Relaxed point defects in GeMg11Se8S4 (R-3m)

Each is one defect in a periodic cell, named by the atoms that it adds and removes. Nearby atoms may have rearranged, and its site needn't be the most stable one. Unless it was free, the lattice is the bulk crystal's, which may come from another functional.

S in place of one Mg atom (Ge3Mg32S13Se24, charge +2), loosely relaxed in r2SCAN:
72
Lattice="-3.8057 -2.1972 -9.4621 7.6113 4.3944 -9.4621 0 -13.1832 0" pbc="T T T"
Mg 3.832 -0.062 -17.56
Mg 3.793 -6.587 -17.406
Se 1.823 -12.129 -15.964
Se 3.743 -8.874 -15.857
Se 1.853 -5.381 -15.867
Se 3.822 -2.204 -15.829
Mg 5.667 -9.907 -14.211
Mg 1.868 -9.747 -14.154
Mg 2.029 -3.319 -14.166
Mg 3.91 -0.095 -14.153
Ge 3.803 -6.581 -14.14
Ge 0.013 -13.172 -13.758
Se -0.003 -4.33 -12.653
Se 3.753 -11.011 -12.64
Se -0.001 -10.941 -12.553
Se 1.862 -7.66 -12.55
Se 5.718 -7.723 -12.558
Se 3.843 -4.358 -12.559
Se 1.94 -1.116 -12.554
Se 5.713 -1.145 -12.549
Mg -1.933 -9.897 -10.922
Mg 1.969 -9.904 -10.871
Mg 5.657 -9.915 -10.901
Mg 0.014 -6.556 -10.939
Mg 3.805 -6.545 -10.939
Mg -1.894 -3.342 -10.921
Mg 1.878 -3.312 -10.923
Mg 5.741 -3.297 -10.94
Mg 3.823 0.071 -10.871
Mg -0.063 -13.218 -10.781
S 3.807 -8.656 -9.556
S 5.822 1.04 -9.557
S -1.956 -12.101 -9.466
S 1.795 -12.143 -9.541
S -3.77 -8.82 -9.482
S 0.013 -8.803 -9.51
S -1.854 -5.51 -9.478
S 1.892 -5.441 -9.481
S 5.715 -5.435 -9.474
S -0.043 -2.23 -9.463
S 3.797 -2.173 -9.51
Mg -0.022 -11.034 -8.092
Mg 1.947 -7.636 -8.106
Mg 5.667 -7.633 -8.099
Mg 1.848 -1.088 -8.093
Mg 5.776 -1.082 -8.109
Mg -1.962 -14.311 -8.003
Mg -1.857 -7.714 -8.025
Mg 3.805 -4.335 -8.024
Mg -0.005 -4.405 -7.944
S 3.81 2.199 -7.459
Se 1.985 -9.922 -6.501
Se 3.816 0.096 -6.501
Se -1.806 -9.891 -6.417
Se 0.067 -6.687 -6.403
Se 3.809 -6.567 -6.369
Se -2.01 -3.3 -6.398
Se 1.941 -3.202 -6.417
Se -0.01 -0.005 -6.37
Mg -1.852 -7.71 -4.764
Mg 3.81 -4.332 -4.764
Mg -0.098 -11.072 -4.711
Mg 1.943 -7.564 -4.706
Ge 0.002 -4.396 -4.68
Mg 1.776 -1.134 -4.709
Se 0.051 -8.816 -3.191
Se 1.862 -12.102 -3.087
Se 1.949 -5.473 -3.094
Se -0.025 -2.168 -3.094
Mg -0.041 -10.951 -1.458
Mg 0.038 -4.415 -1.477
S -0.017 -0.009 -0.043

S in place of one Mg atom (Ge3Mg32S13Se24, charge +4), loosely relaxed in r2SCAN:
72
Lattice="-3.8057 -2.1972 -9.4621 7.6113 4.3944 -9.4621 0 -13.1832 0" pbc="T T T"
Mg 3.807 -0.023 -17.541
Mg 3.772 -6.567 -17.438
Se 1.869 -5.417 -15.853
Se 3.802 -8.812 -15.849
Se 3.832 -2.124 -15.711
Se 1.897 1.053 -15.715
Mg 1.915 -9.847 -14.218
Mg 0.018 -6.597 -14.195
Ge 3.798 -6.583 -14.194
Mg 1.897 -3.347 -14.163
Ge 0.013 0.005 -14.18
S 3.972 -0.022 -14.218
Se 0.001 -11.059 -12.67
Se 1.857 -1.066 -12.677
Se 5.595 -1.064 -12.658
Se 3.828 2.143 -12.653
Se -0.005 -4.408 -12.563
Se 1.894 -7.757 -12.535
Se 5.742 -7.701 -12.545
Se 3.791 -4.347 -12.536
Mg 3.809 -6.595 -10.956
Mg -0.052 -13.163 -10.866
Mg -1.967 -9.884 -10.919
Mg 1.891 -9.91 -10.908
Mg 0.029 -6.597 -10.933
Mg 1.862 -3.377 -10.894
Mg 5.662 -3.376 -10.876
Mg -1.863 -3.325 -10.924
Mg 3.773 0.038 -10.883
Mg 5.767 3.311 -10.911
S 1.882 -12.089 -9.472
S -1.935 -12.046 -9.497
S 0.028 -8.848 -9.47
S 3.837 -8.842 -9.467
S 1.926 -5.527 -9.467
S 5.696 -5.484 -9.453
S 3.743 -2.148 -9.487
S 7.557 -2.121 -9.48
S 5.705 1.098 -9.459
S -3.784 -15.365 -9.444
S -1.874 -5.501 -9.43
S -0.046 -2.209 -9.439
Mg 3.79 2.179 -8.053
Mg -1.941 -14.158 -8.048
Mg -0.027 -11.02 -8.004
Mg -1.832 -7.699 -8.042
Mg 1.964 -7.686 -8.007
Mg 5.697 -7.628 -8.028
Mg 0.074 -4.49 -8.015
Mg 3.803 -4.417 -7.992
Mg 1.834 -1.092 -8
Mg 5.653 -1.082 -8.045
Se -1.883 -9.857 -6.411
Se 0.033 -6.654 -6.384
Se 3.825 -6.597 -6.357
Se 1.909 -3.278 -6.395
Se -0.023 -0.013 -6.37
Se -2.016 -3.344 -6.27
Se 3.811 0.069 -6.256
Se 1.983 -9.929 -6.247
Mg -1.883 -14.228 -4.725
Mg -0.042 -10.98 -4.732
Mg -1.88 -7.747 -4.737
Mg 1.896 -7.662 -4.734
Ge 0.076 -4.414 -4.733
Mg 1.886 -1.133 -4.726
Se 1.967 1.135 -3.192
Se -0.031 -8.755 -3.1
Se 1.924 -5.523 -3.082
Se 0.024 -2.163 -3.073
Mg -0.028 -10.925 -1.469
Mg 0.068 -4.327 -1.446

S in place of one Mg atom (Ge3Mg32S13Se24, charge -2), loosely relaxed in r2SCAN:
72
Lattice="-3.8057 -2.1972 -9.4621 7.6113 4.3944 -9.4621 0 -13.1832 0" pbc="T T T"
S 3.818 2.2 -18.886
Mg 3.8 -0.019 -17.452
Mg 3.776 -6.572 -17.43
Se 3.795 -8.804 -15.844
Se 1.889 -5.437 -15.824
Se 3.827 -2.183 -15.776
Se 1.975 1.136 -15.821
Mg 1.946 -9.915 -14.19
Mg 0.037 -6.58 -14.17
Ge 3.818 -6.59 -14.17
Mg 1.896 -3.25 -14.153
Mg 3.807 0.045 -14.188
Se 3.92 2.26 -12.654
Se 0.074 -10.877 -12.481
Se 1.895 -7.651 -12.549
Se 5.759 -7.654 -12.524
Se 0.032 -4.394 -12.533
Se 3.833 -4.337 -12.527
Se 2.035 -1.092 -12.48
Se 5.745 -1.125 -12.547
Mg -0.02 -0.014 -11.336
Mg -1.846 -9.907 -10.885
Mg 2.036 -9.736 -10.94
Mg 0.046 -6.575 -10.885
Mg 3.857 -6.493 -10.937
Mg -1.899 -3.313 -10.881
Mg 5.748 -3.266 -10.887
Mg 1.919 -3.243 -10.887
Mg 4.008 0.041 -10.937
Mg 5.714 3.295 -10.846
S 2.869 -11.525 -9.491
S 3.911 -8.508 -9.544
S 6.009 1.043 -9.544
S -2.054 -12.065 -9.415
S -3.756 -8.786 -9.434
S 0.05 -8.79 -9.415
S -1.82 -5.537 -9.437
S 1.933 -5.454 -9.433
S 5.715 -5.402 -9.439
S -0.055 -2.342 -9.416
S 3.833 -2.157 -9.417
S 1.13 0.644 -9.257
Mg -1.881 -7.667 -7.979
Mg 2.024 -7.744 -7.995
Mg 5.692 -7.69 -7.99
Mg 0.003 -4.436 -7.968
Mg 3.839 -4.391 -7.978
Mg -1.879 -1.088 -7.991
Mg 5.726 -0.974 -7.995
Mg -0.13 -10.961 -7.89
Mg 1.869 -1.232 -7.887
Se 0.045 -6.64 -6.363
Se -1.919 -3.301 -6.382
Se 1.818 -9.858 -6.321
Se -1.884 -9.835 -6.345
Se 3.832 -6.582 -6.311
Se 1.957 -3.315 -6.345
Se 3.794 -0.092 -6.32
Se -0.064 -0.04 -6.214
Ge 3.801 2.193 -5.189
Mg 0.022 -10.971 -4.666
Mg -1.873 -7.666 -4.708
Mg 1.94 -7.727 -4.692
Ge 0.01 -4.392 -4.706
Mg -1.872 -1.084 -4.701
Mg 1.929 -1.095 -4.668
Se 0.016 -8.763 -3.071
Se 1.97 -5.506 -3.064
Se 0.059 -2.176 -3.063
Se 1.837 1.053 -3.029
Mg 0.116 -4.403 -1.474
Mg -0.008 -10.98 -1.42

S in place of one Mg atom (Ge3Mg32S13Se24, charge -4), relaxed in r2SCAN:
72
Lattice="-3.8057 -2.1972 -9.4621 7.6113 4.3944 -9.4621 0 -13.1832 0" pbc="T T T"
Mg 3.802 -6.621 -17.459
Se 3.824 -8.875 -15.864
Se 1.873 -5.538 -15.897
Se 3.768 -2.455 -15.858
Mg 3.751 0.019 -15.886
Ge 3.94 -6.576 -14.215
Mg 1.905 -3.369 -14.173
Ge 0.701 0.151 -14.161
Mg 2.072 -9.795 -14.077
S 2.82 1.063 -13.976
Se 5.849 -7.541 -12.722
Se 1.858 -7.628 -12.584
Se -0.002 -4.454 -12.597
Se 3.83 -4.388 -12.563
Se 5.748 -1.227 -12.636
Se 0.046 -10.937 -12.486
Se 1.865 -1.367 -12.333
Se 4.222 -10.389 -12.034
Mg 3.854 0.288 -11.738
Mg 3.843 -6.569 -11.044
Mg -0.043 -0.087 -10.994
Mg -1.905 -9.915 -10.944
Mg 1.964 -9.752 -10.857
Mg -0.053 -6.591 -10.926
Mg -1.951 -3.28 -10.924
Mg 5.69 -3.248 -10.941
Mg 1.838 -3.421 -10.835
Mg 5.77 3.07 -10.05
S 5.472 0.612 -9.696
S -1.896 -12.078 -9.474
S 1.789 -12.101 -9.509
S -0.051 -8.796 -9.506
S 3.606 -8.397 -9.485
S -1.882 -5.553 -9.526
S 5.732 -5.452 -9.516
S 1.809 -5.481 -9.441
S 3.748 -2.426 -9.45
S -0.044 -2.222 -9.441
Mg -1.935 -7.668 -8.07
Mg 5.661 -7.548 -8.092
Mg 1.931 -1.194 -8.063
Mg 5.619 -1.225 -8.064
Mg 0.02 -10.986 -8.038
Mg 1.844 -7.684 -7.972
Mg -0.066 -4.425 -8.001
Mg 3.784 -4.447 -8.009
Mg -1.909 -1.112 -8.028
Mg 3.561 1.794 -7.949
Se 5.532 3.191 -7.451
Se -1.863 -9.879 -6.461
Se 1.882 -9.878 -6.46
Se -0.013 -6.645 -6.416
Se 1.933 -3.335 -6.388
Se -1.723 -3.155 -6.388
Se 3.803 -0.196 -6.376
Se 0.038 -0.01 -6.391
Se 3.842 -6.626 -6.288
Mg 0.139 -10.967 -4.811
Mg -1.889 -7.696 -4.782
Mg 3.814 -4.41 -4.76
Mg 1.95 -7.759 -4.749
Ge 0.013 -4.391 -4.677
Mg 1.918 -1.115 -4.734
Mg -1.814 -1.074 -4.592
Se 0.05 -8.78 -3.16
Se 1.955 -5.56 -3.107
Se 0.07 -2.212 -3.089
Se 1.933 1.066 -3.146
Mg 0.078 -10.979 -1.589
Mg -0.054 -4.45 -1.453
S 0.079 -12.977 -0.154
S 0.031 -6.695 -0.04

S in place of one Mg atom (Ge3Mg32S13Se24, charge +1, atomic moments summing to 0.7 μB), loosely relaxed in r2SCAN:
72
Lattice="-3.8057 -2.1972 -9.4621 7.6113 4.3944 -9.4621 0 -13.1832 0" pbc="T T T"
Mg 3.827 -0.045 -17.552
Mg 3.783 -6.577 -17.453
Se 2.123 -11.955 -15.89
Se 3.797 -8.826 -15.875
Se 1.862 -5.455 -15.894
Se 3.806 -2.191 -15.835
Mg 1.937 -9.806 -14.199
Ge 3.806 -6.59 -14.206
Mg 1.961 -3.354 -14.221
Mg 3.891 -0.005 -14.199
Ge 0.021 -13.167 -13.707
Se 0.001 -10.951 -12.615
Se 3.804 -10.983 -12.575
Se 1.865 -7.706 -12.568
Se 5.749 -7.706 -12.578
Se -0.002 -4.391 -12.61
Se 3.807 -4.361 -12.57
Se 1.93 -1.111 -12.614
Se 5.673 -1.12 -12.568
Mg 0.006 -6.589 -10.961
Mg 3.806 -6.59 -10.97
Mg 5.71 -3.287 -10.96
Mg -1.959 -9.876 -10.938
Mg 5.664 -9.91 -10.872
Mg -1.888 -3.36 -10.937
Mg 1.881 -3.347 -10.938
Mg 2.018 -9.902 -10.833
Mg 3.848 0.112 -10.833
Mg -0.033 -13.198 -10.739
S -1.947 -12.084 -9.488
S 1.811 -12.135 -9.523
S -0.01 -8.807 -9.547
S 3.823 -8.649 -9.536
S -1.866 -5.509 -9.489
S 1.891 -5.469 -9.493
S 5.711 -5.448 -9.489
S -0.024 -2.23 -9.489
S 3.78 -2.191 -9.547
S 5.836 1.049 -9.535
Mg -0.017 -11.013 -8.09
Mg 1.949 -7.651 -8.101
Mg 5.675 -7.645 -8.089
Mg 1.868 -1.095 -8.089
Mg 5.763 -1.074 -8.101
Mg -1.934 -14.297 -8.01
Mg -1.895 -7.696 -8.039
Mg -0.003 -4.416 -7.991
Mg 3.802 -4.38 -8.04
S 3.79 -10.992 -6.712
Se 0.004 -13.177 -6.385
Se -1.882 -9.865 -6.431
Se 1.696 -9.766 -6.437
Se 0.009 -6.641 -6.431
Se 3.808 -6.587 -6.372
Se -1.941 -3.279 -6.413
Se 1.93 -3.285 -6.431
Se 3.806 -0.233 -6.437
Mg -0.093 -10.994 -4.763
Mg -1.903 -7.68 -4.772
Mg 1.879 -7.606 -4.759
Mg 3.813 -4.394 -4.771
Mg 1.846 -1.169 -4.763
Mg -1.902 -14.279 -4.745
Ge -0.001 -4.389 -4.744
Se 1.894 -12.087 -3.15
Se -0.001 -8.785 -3.148
Se 1.929 -5.503 -3.109
Se 0.005 -2.149 -3.116
Mg -0.051 -10.936 -1.475
Mg -0.002 -4.389 -1.509
S 0.036 -13.158 -0.086
S 0.012 -6.608 -0.032

S in place of one Mg atom (Ge3Mg32S13Se24, charge +3, atomic moments summing to 0.7 μB), loosely relaxed in r2SCAN:
72
Lattice="-3.8057 -2.1972 -9.4621 7.6113 4.3944 -9.4621 0 -13.1832 0" pbc="T T T"
Mg 3.797 -0.007 -17.535
Mg 3.778 -6.573 -17.437
Se 3.809 -8.811 -15.852
Se 1.873 -5.435 -15.851
Se 1.942 1.071 -15.76
Se 3.829 -2.123 -15.71
Ge 0 -13.176 -14.178
Mg 1.905 -9.86 -14.213
Mg 0.017 -6.598 -14.196
Ge 3.799 -6.587 -14.192
Mg 1.888 -3.332 -14.172
S 3.953 -0.018 -14.214
Se 5.609 -1.072 -12.651
Se 3.821 2.141 -12.655
Se -0.003 -10.996 -12.606
Se -0.002 -4.398 -12.567
Se 1.911 -1.087 -12.624
Se 1.892 -7.747 -12.537
Se 5.737 -7.707 -12.541
Se 3.798 -4.36 -12.538
Mg 3.811 -6.602 -10.954
Mg -0.049 -13.15 -10.901
Mg -1.941 -9.881 -10.928
Mg 1.867 -9.903 -10.904
Mg 0.022 -6.591 -10.933
Mg 1.882 -3.365 -10.905
Mg 5.667 -3.383 -10.879
Mg -1.873 -3.302 -10.927
Mg 3.767 0.018 -10.883
Mg 5.763 3.306 -10.91
S 1.881 -12.091 -9.476
S -1.928 -12.039 -9.481
S 0.01 -8.815 -9.471
S 3.836 -8.846 -9.47
S 1.926 -5.528 -9.466
S 5.702 -5.497 -9.455
S 3.763 -2.181 -9.49
S 7.559 -2.124 -9.478
S 5.702 1.093 -9.468
S -1.88 -5.489 -9.429
S -3.784 -2.185 -9.443
S -0.032 -2.206 -9.436
Mg -1.932 -14.16 -8.047
Mg -0.011 -10.996 -7.997
Mg -1.838 -7.691 -8.04
Mg 1.942 -7.701 -8.002
Mg 5.713 -7.648 -8.019
Mg 0.073 -4.477 -8.016
Mg 3.808 -4.422 -7.993
Mg 1.859 -1.091 -7.994
Mg 5.636 -1.096 -8.042
Mg 3.781 2.17 -8.018
Se -0.021 -13.194 -6.364
Se -1.89 -9.851 -6.41
Se 0.022 -6.637 -6.383
Se 3.82 -6.608 -6.358
Se 1.913 -3.284 -6.393
Se 1.923 -9.897 -6.318
Se -1.998 -3.337 -6.288
Se 3.802 0.008 -6.329
Mg -1.885 -14.233 -4.727
Mg -0.026 -10.979 -4.732
Mg -1.88 -7.745 -4.735
Mg 1.899 -7.677 -4.735
Ge 0.068 -4.407 -4.734
Mg 1.892 -1.114 -4.727
Se 1.917 -12.073 -3.127
Se -0.026 -8.757 -3.099
Se 1.92 -5.512 -3.082
Se 0.018 -2.164 -3.07
Mg -0.011 -10.947 -1.472
Mg 0.062 -4.328 -1.447

S in place of one Mg atom (Ge3Mg32S13Se24, charge -1, atomic moments summing to 0.7 μB), relaxed in r2SCAN:
72
Lattice="-3.8057 -2.1972 -9.4621 7.6113 4.3944 -9.4621 0 -13.1832 0" pbc="T T T"
S 3.811 2.197 -18.884
Mg 3.829 -0.051 -17.471
Mg 3.78 -6.571 -17.436
Se 3.781 -8.812 -15.845
Se 1.881 -5.415 -15.829
Se 3.835 -2.19 -15.773
Se 1.961 1.13 -15.787
Mg 1.942 -9.882 -14.169
Mg 0.039 -6.573 -14.167
Ge 3.816 -6.589 -14.156
Mg 3.832 0.027 -14.169
Mg 1.916 -3.269 -14.136
Se 3.924 2.263 -12.645
Se 0.061 -10.924 -12.537
Se 1.898 -7.657 -12.543
Se 5.753 -7.667 -12.52
Se 0.033 -4.401 -12.53
Se 3.828 -4.321 -12.521
Se 1.991 -1.081 -12.536
Se 5.737 -1.125 -12.543
Mg -0.058 -0.038 -11.278
Mg -1.849 -9.924 -10.888
Mg 2.053 -9.744 -10.937
Mg 0.056 -6.572 -10.884
Mg 3.858 -6.485 -10.927
Mg -1.895 -3.321 -10.888
Mg 5.757 -3.262 -10.884
Mg 1.9 -3.235 -10.888
Mg 4.009 0.056 -10.936
Mg 5.713 3.295 -10.836
S 3.913 -8.509 -9.537
S 6.008 1.046 -9.536
S 2.887 1.665 -9.463
S -2.046 -12.088 -9.431
S -3.745 -8.792 -9.435
S 0.077 -8.825 -9.423
S -1.805 -5.549 -9.434
S 1.934 -5.443 -9.435
S 5.712 -5.386 -9.434
S -0.072 -2.325 -9.43
S 3.816 -2.118 -9.423
S 1.143 0.656 -9.241
Mg -1.872 -7.682 -7.983
Mg 2.036 -7.712 -8.016
Mg 5.679 -7.649 -8.009
Mg 0.008 -4.432 -7.973
Mg 3.832 -4.377 -7.983
Mg -1.891 -1.096 -7.986
Mg 5.759 -0.977 -8.015
Mg -0.164 -10.977 -7.901
Mg 1.833 -1.25 -7.901
Se 0.058 -6.654 -6.368
Se -1.933 -3.311 -6.383
Se 1.856 -9.869 -6.283
Se -1.88 -9.84 -6.343
Se 3.829 -6.576 -6.312
Se 1.959 -3.304 -6.344
Se 3.8 -0.055 -6.283
Se -0.051 -0.032 -6.22
Ge 3.828 2.206 -5.28
Mg -0.011 -10.974 -4.652
Mg -1.864 -7.672 -4.705
Mg 1.934 -7.697 -4.675
Ge 0.011 -4.392 -4.693
Mg -1.873 -1.085 -4.703
Mg 1.91 -1.119 -4.652
Se 0.015 -8.762 -3.067
Se 1.981 -5.515 -3.06
Se 0.047 -2.175 -3.058
Se 1.837 1.057 -3.085
Mg 0.122 -4.408 -1.465
Mg -0.015 -10.972 -1.426

S in place of one Mg atom (Ge3Mg32S13Se24, charge -3, atomic moments summing to 0.7 μB), loosely relaxed in r2SCAN:
72
Lattice="-3.8057 -2.1972 -9.4621 7.6113 4.3944 -9.4621 0 -13.1832 0" pbc="T T T"
Mg 3.818 -6.615 -17.442
Se 3.822 -8.852 -15.866
Se 1.874 -5.534 -15.893
Mg 3.818 -0.028 -15.937
Se 3.794 -2.473 -15.837
S 2.599 1.216 -14.296
Mg 1.937 -9.672 -14.156
Ge 3.933 -6.586 -14.199
Mg 1.911 -3.356 -14.172
Ge 0.486 0.137 -14.075
Mg 5.735 3.279 -14.063
Se 5.793 -7.632 -12.655
Se 1.852 -7.625 -12.571
Se -0.002 -4.43 -12.592
Se 5.742 -1.205 -12.614
Se 0.009 -10.934 -12.471
Se 3.826 -4.379 -12.547
Se 1.892 -1.266 -12.382
Se 4.032 -10.713 -12.192
Mg 3.883 0.036 -11.278
Mg 3.825 -6.556 -11.012
Mg 5.731 -3.261 -10.956
Mg -1.909 -9.914 -10.93
Mg 1.947 -9.799 -10.902
Mg -0.045 -6.586 -10.921
Mg 1.847 -3.376 -10.87
Mg -1.935 -3.293 -10.903
Mg -0.04 -0.083 -10.945
Mg 5.779 3.12 -10.345
S 3.667 -8.511 -9.556
S 5.591 0.702 -9.61
S -1.88 -12.076 -9.46
S -3.762 -8.888 -9.488
S -0.016 -8.805 -9.493
S -1.847 -5.551 -9.506
S 1.868 -5.482 -9.455
S 5.725 -5.442 -9.513
S 3.769 -2.32 -9.497
S 1.832 1.056 -9.484
S -0.016 -2.227 -9.44
Mg -1.905 -7.676 -8.056
Mg 5.706 -7.552 -8.125
Mg 0.03 -10.996 -8.017
Mg 1.886 -7.713 -8.006
Mg -0.033 -4.431 -7.995
Mg 3.798 -4.395 -8.032
Mg 1.928 -1.169 -8.021
Mg 5.66 -1.199 -8.035
Mg -1.908 -1.107 -8.03
Mg 3.595 1.861 -7.939
Se 5.618 3.198 -7.489
Se -1.844 -9.89 -6.426
Se 1.891 -9.872 -6.44
Se 0.005 -6.644 -6.408
Se 1.939 -3.32 -6.394
Se -1.708 -3.154 -6.388
Se 3.826 -0.152 -6.361
Se 0.029 -0.013 -6.367
Se 3.824 -6.618 -6.339
Mg 0.103 -11 -4.791
Mg -1.882 -7.696 -4.759
Mg 1.926 -7.739 -4.755
Mg 3.803 -4.391 -4.766
Ge -0.011 -4.401 -4.662
Mg 1.915 -1.103 -4.727
Se 0.036 -8.803 -3.157
Se 1.96 -5.556 -3.101
Se 1.935 1.074 -3.138
Se 0.033 -2.193 -3.046
Mg 0.071 -10.973 -1.577
Mg -0.014 -4.45 -1.447
S 0.089 -12.975 -0.167

Se in place of one Mg atom (Ge3Mg32S12Se25, charge +2), relaxed in r2SCAN:
72
Lattice="-3.8057 -2.1972 -9.4621 7.6113 4.3944 -9.4621 0 -13.1832 0" pbc="T T T"
Mg 3.819 0.004 -17.528
Mg 3.794 -6.585 -17.425
Se 3.807 -8.822 -15.843
Se 1.873 -5.475 -15.847
Se 3.806 -2.18 -15.751
Se 1.948 1.096 -15.81
Mg 1.878 -9.854 -14.194
Mg 0.01 -6.602 -14.19
Ge 3.804 -6.6 -14.191
Mg 1.872 -3.346 -14.183
Se 3.809 -0.007 -14.183
Se 0.008 -4.396 -12.559
Se 1.934 -1.111 -12.557
Se 5.665 -1.105 -12.572
Se 3.807 2.17 -12.628
Se -0.01 -10.957 -12.542
Se 1.885 -7.734 -12.522
Se 5.737 -7.721 -12.531
Se 3.803 -4.372 -12.534
Mg 3.818 -6.612 -10.951
Mg -0.055 -13.131 -10.918
Mg -1.921 -9.881 -10.927
Mg 1.843 -9.894 -10.887
Mg 0.012 -6.596 -10.927
Mg 1.916 -3.386 -10.891
Mg 5.681 -3.363 -10.892
Mg -1.88 -3.299 -10.926
Mg 5.775 3.307 -10.891
Mg 3.791 -0.014 -10.846
S -1.922 -12.053 -9.46
S 3.837 -8.85 -9.456
S -0.002 -8.793 -9.458
S 1.923 -5.536 -9.456
S 5.708 -5.497 -9.456
S 0.001 -2.202 -9.458
S 3.789 -2.217 -9.474
S 7.577 -2.148 -9.462
S 1.885 1.086 -9.475
S 5.709 1.092 -9.46
S -1.884 -5.491 -9.44
S -3.784 -2.189 -9.444
Mg -1.917 -14.203 -8.021
Mg -0.011 -10.991 -7.987
Mg -1.846 -7.694 -8.026
Mg 1.918 -7.707 -7.988
Mg 5.736 -7.638 -8.023
Mg 0.056 -4.457 -7.996
Mg 3.81 -4.426 -7.984
Mg 1.882 -1.106 -7.991
Mg 5.645 -1.12 -8.021
Mg 3.761 2.144 -7.994
Se -1.887 -9.856 -6.394
Se 1.88 -9.882 -6.377
Se 0.008 -6.632 -6.375
Se 3.82 -6.619 -6.358
Se -1.935 -3.297 -6.36
Se 1.924 -3.292 -6.386
Se -0.003 -0.01 -6.358
Se 3.796 -0.042 -6.386
Mg -1.871 -14.243 -4.735
Mg -0.012 -10.987 -4.727
Ge 3.745 -10.986 -4.723
Mg -1.879 -7.738 -4.723
Mg 1.901 -7.695 -4.727
Ge 0.063 -4.407 -4.734
Mg 1.904 -1.104 -4.725
Se 1.882 -12.093 -3.067
Se -0.014 -8.776 -3.095
Se 1.927 -5.508 -3.075
Se 0.008 -2.168 -3.067
Mg -0.007 -10.968 -1.465
Mg 0.048 -4.35 -1.456

Se in place of one Mg atom (Ge3Mg32S12Se25, charge -2), loosely relaxed in r2SCAN:
72
Lattice="-3.8057 -2.1972 -9.4621 7.6113 4.3944 -9.4621 0 -13.1832 0" pbc="T T T"
Mg 3.811 -0.018 -17.456
Mg 3.772 -6.566 -17.436
Se 3.792 -8.802 -15.846
Se 1.893 -5.441 -15.826
Se 3.829 -2.188 -15.775
Se 1.966 1.13 -15.843
Mg 1.946 -9.917 -14.2
Mg 0.035 -6.572 -14.17
Ge 3.824 -6.584 -14.179
Mg 3.805 0.048 -14.193
Mg 1.896 -3.258 -14.149
Se 3.923 2.265 -12.654
Se 1.896 -7.635 -12.557
Se 5.751 -1.131 -12.552
Se 0.068 -10.845 -12.479
Se 5.761 -7.659 -12.522
Se 0.037 -4.398 -12.528
Se 3.834 -4.326 -12.527
Se 2.064 -1.111 -12.477
Mg -0.006 -0.006 -11.399
Mg 1.999 -9.694 -10.971
Mg 4.025 0.025 -10.951
Mg -1.854 -9.91 -10.876
Mg 0.05 -6.567 -10.883
Mg 3.863 -6.479 -10.942
Mg -1.896 -3.319 -10.874
Mg 5.754 -3.265 -10.884
Mg 1.914 -3.243 -10.876
Mg 5.728 3.303 -10.852
S 3.924 -8.493 -9.547
S 6.027 1.041 -9.546
S -2.08 -12.059 -9.41
Se 2.904 -11.468 -9.375
S -3.754 -8.782 -9.434
S 0.046 -8.782 -9.414
S -1.816 -5.547 -9.434
S 1.941 -5.459 -9.434
S 5.71 -5.394 -9.436
S -0.064 -2.373 -9.407
S -3.79 -2.193 -9.422
S 3.84 -2.159 -9.418
S 1.055 0.571 -9.256
Mg -1.88 -7.671 -7.98
Mg 2.023 -7.741 -7.999
Mg 5.7 -7.682 -7.996
Mg 0.005 -4.446 -7.97
Mg 3.839 -4.389 -7.981
Mg -1.872 -1.087 -7.996
Mg 5.734 -0.981 -8
Mg -0.141 -10.97 -7.901
Mg 1.871 -1.261 -7.888
Se 0.044 -6.635 -6.364
Se -1.919 -3.307 -6.381
Se 1.812 -9.858 -6.318
Se -1.893 -9.833 -6.349
Se 3.828 -6.579 -6.313
Se 1.957 -3.331 -6.344
Se 3.792 -0.092 -6.325
Se -0.05 -0.035 -6.203
Ge 3.801 2.194 -5.188
Mg 0.012 -10.967 -4.66
Mg -1.867 -7.672 -4.709
Mg 1.931 -7.72 -4.686
Ge 0.009 -4.392 -4.705
Mg -1.874 -1.086 -4.707
Mg 1.929 -1.104 -4.659
Se 0.013 -8.758 -3.065
Se 1.979 -5.509 -3.062
Se 0.053 -2.172 -3.056
Se 1.814 1.042 -3.021
Mg 0.128 -4.409 -1.476
Mg -0.012 -10.975 -1.415
